Relaxed structures from a DFT study of gaseous TeI2; name: tellurium diiodide

They can include metastable forms and fragments. An ion may have rearranged or come apart. Learned potentials proposed many of the starting structures.

The neutral form of TeI2 (2 I and 1 Te atoms, singlet), relaxed in ωB97X-D3(BJ):
3
pbc="F F F"
Te 0.354 0.901 -0.603
I 1.691 -1.188 0.298
I -2.046 0.287 0.306

The cation of TeI2 (2 I and 1 Te atoms, charge +1, doublet), relaxed in ωB97X-D3(BJ):
3
pbc="F F F"
Te 0.326 0.835 -0.597
I 1.698 -1.158 0.278
I -2.023 0.323 0.319

The anion of TeI2 (2 I and 1 Te atoms, charge -1, doublet), relaxed in ωB97X-D3(BJ):
3
pbc="F F F"
Te -0.119 0.41 -0.207
I 2.685 0.16 -0.684
I -2.567 -0.57 0.891
